Relaxed point defects in Ba3YB3O9 (R-3)

Each is one defect in a periodic cell, named by the atoms that it adds and removes. Nearby atoms may have rearranged, and its site needn't be the most stable one. Unless it was free, the lattice is the bulk crystal's, which may come from another functional.

One interstitial Li atom (B12Ba12LiO36Y4, charge +1), loosely relaxed in r2SCAN:
65
Lattice="6.4528 3.7256 -6.3868 -6.4528 3.7256 -6.3868 0 7.4511 6.3868" pbc="T T T"
Y 0.003 7.45 -12.748
O -1.415 6.178 -9.155
O 1.813 6.861 -9.155
O -0.394 9.311 -9.157
Y -0.001 7.45 -7.996
O 0.414 5.577 -6.83
O -1.827 8.031 -6.829
O 1.419 8.744 -6.832
Ba -2.538 5.27 -6.621
Ba 3.167 6.341 -6.613
Ba -0.624 10.748 -6.621
B 0.482 5.249 -5.49
B -2.146 8.135 -5.489
B 1.669 8.967 -5.492
O 4.686 3.304 -4.975
O 1.502 4.502 -4.976
O -5.929 5.465 -4.976
O -3.304 7.626 -4.976
O 1.807 10.224 -4.979
O 1.252 13.58 -4.975
O -0.556 5.683 -4.652
O 1.811 7.851 -4.653
O -1.25 8.816 -4.651
O -3.157 3.614 -4.587
O 4.906 6.63 -4.591
O -1.741 12.106 -4.587
B -4.33 3.081 -4.12
B 5.954 5.883 -4.121
B -1.618 13.388 -4.119
Ba -0.696 3.295 -3.408
Y 0.002 7.454 -3.417
Ba 3.96 8.916 -3.402
Ba -3.237 10.14 -3.411
Ba -3.948 5.943 -2.955
Ba 3.279 4.784 -2.946
Ba 0.664 11.619 -2.946
B 1.621 1.558 -2.23
B -5.915 8.997 -2.226
B 4.298 11.801 -2.228
O 1.724 2.831 -1.752
O 1.215 6.247 -1.827
O -1.648 7.004 -1.827
O -4.861 8.272 -1.751
O 0.441 9.104 -1.826
O 3.143 11.252 -1.752
O -1.256 1.293 -1.403
O -1.82 4.643 -1.353
O 3.345 7.279 -1.354
O 5.963 9.441 -1.401
O -1.52 10.432 -1.353
O -4.702 11.622 -1.405
B -1.596 5.916 -0.946
B 2.131 6.837 -0.945
B -0.529 9.603 -0.947
Li 0.002 7.451 -0.76
Ba 0.663 4.16 0.279
Ba -3.177 8.53 0.277
Ba 2.521 9.66 0.279
O -1.241 6.237 0.367
O 1.675 6.984 0.368
O -0.429 9.135 0.366
Y 0.002 7.452 1.852
O 0.447 5.538 2.794
O -1.877 8.026 2.793
O 1.439 8.792 2.792

One interstitial Li atom (B12Ba12LiO36Y4, charge -1), loosely relaxed in r2SCAN:
65
Lattice="6.4528 3.7256 -6.3868 -6.4528 3.7256 -6.3868 0 7.4511 6.3868" pbc="T T T"
O 1.749 6.858 -9.161
O -0.437 9.281 -9.192
O -1.518 6.141 -9.139
Y -0.082 7.439 -8.008
O 0.395 5.569 -6.863
O -1.936 8.031 -6.84
O 1.116 8.723 -6.766
Ba 3.197 6.613 -6.687
Ba -0.673 10.734 -6.641
Ba -2.568 5.242 -6.546
Y -6.442 3.727 -6.37
B 0.508 5.258 -5.525
B -2.184 8.117 -5.479
B 1.588 8.99 -5.488
O 4.699 3.267 -4.971
O 1.543 4.518 -5.031
O -5.946 5.458 -5.004
O 1.316 13.601 -5.012
O -3.293 7.554 -4.921
O 1.586 10.255 -4.948
O -0.522 5.676 -4.673
O -1.286 8.818 -4.67
O 4.913 6.653 -4.61
O 1.791 7.876 -4.64
O -1.745 12.073 -4.58
O -3.135 3.675 -4.491
B 5.95 5.883 -4.151
B -4.315 3.1 -4.113
B -1.659 13.353 -4.11
Ba 3.952 8.981 -3.567
Ba -0.665 3.314 -3.385
Y -0.062 7.439 -3.384
Ba -3.222 10.099 -3.362
Ba 3.26 4.827 -3.016
Ba 0.647 11.633 -2.944
Ba -3.897 5.937 -2.762
B 1.679 1.577 -2.257
B -5.92 9.015 -2.206
B 4.297 11.807 -2.225
O 1.772 2.844 -1.767
O 1.294 6.269 -1.847
O -1.6 6.984 -1.82
O 0.449 9.119 -1.838
O 3.118 11.238 -1.843
O -4.901 8.267 -1.697
O 3.38 7.386 -1.44
O 5.938 9.463 -1.412
O -4.703 11.639 -1.424
O -1.306 1.274 -1.338
O -1.466 4.556 -1.341
O -1.525 10.408 -1.334
B 2.201 6.888 -0.989
B -0.519 9.579 -0.942
B -1.873 5.822 -0.76
Li -0.037 7.268 -0.783
Ba 2.533 9.689 0.221
Ba 0.689 4.194 0.251
Ba -3.145 8.276 0.274
O -1.061 6.248 0.443
O 1.814 7 0.351
O -0.382 9.144 0.372
Y 0.075 7.468 1.819
O 0.511 5.571 2.821
O -1.803 8.069 2.813
O 1.555 8.816 2.763

One interstitial Li atom (B12Ba12LiO36Y4, atomic moments summing to 0.5 μB), loosely relaxed in r2SCAN:
65
Lattice="6.4528 3.7256 -6.3868 -6.4528 3.7256 -6.3868 0 7.4511 6.3868" pbc="T T T"
Y -0.007 7.436 -12.749
O -1.408 6.203 -9.157
O 1.812 6.881 -9.17
O -0.386 9.365 -9.154
Y 0.014 7.492 -8.01
O 0.459 5.723 -6.784
O -1.833 8.044 -6.848
O 1.441 8.785 -6.84
Ba -2.475 5.227 -6.645
Ba 3.168 6.36 -6.628
Ba -0.611 10.759 -6.599
B 0.5 5.303 -5.469
B -2.152 8.126 -5.507
B 1.673 8.989 -5.491
O 4.671 3.268 -4.996
O -5.95 5.467 -4.978
O -3.31 7.605 -5.004
O 1.793 10.239 -4.961
O 1.258 13.592 -4.994
O 1.546 4.597 -4.944
O 1.813 7.863 -4.666
O -1.263 8.805 -4.664
O -3.147 3.608 -4.591
O -0.574 5.667 -4.641
O 4.889 6.638 -4.592
O -1.712 12.077 -4.542
B -4.326 3.079 -4.133
B 5.946 5.907 -4.123
B -1.616 13.373 -4.118
Ba -0.687 3.285 -3.446
Y 0.005 7.467 -3.408
Ba 3.919 8.919 -3.391
Ba -3.228 10.115 -3.384
Ba -3.923 5.949 -2.974
Ba 3.297 4.794 -2.943
Ba 0.653 11.587 -2.849
B 1.629 1.548 -2.22
B -5.911 8.973 -2.243
B 4.318 11.804 -2.222
O 0.393 9.031 -1.857
O 1.742 2.83 -1.767
O 1.212 6.219 -1.834
O -1.672 6.951 -1.835
O -4.86 8.254 -1.758
O 3.165 11.265 -1.735
O -1.237 1.304 -1.405
O -1.788 4.592 -1.371
O 3.329 7.283 -1.359
O 5.973 9.44 -1.419
O -4.7 11.629 -1.375
O -1.625 10.329 -1.339
B -1.599 5.87 -0.955
B 2.113 6.833 -0.954
B -0.423 9.761 -0.872
Li -0.074 7.508 -0.773
Ba -3.142 8.527 0.245
Ba 0.664 4.157 0.258
Ba 2.396 9.713 0.261
O -1.267 6.183 0.367
O 1.668 6.962 0.361
O -0.441 9.06 0.405
Y 0.006 7.433 1.831
O 0.434 5.49 2.777
O -1.863 8.008 2.802
O 1.445 8.762 2.807
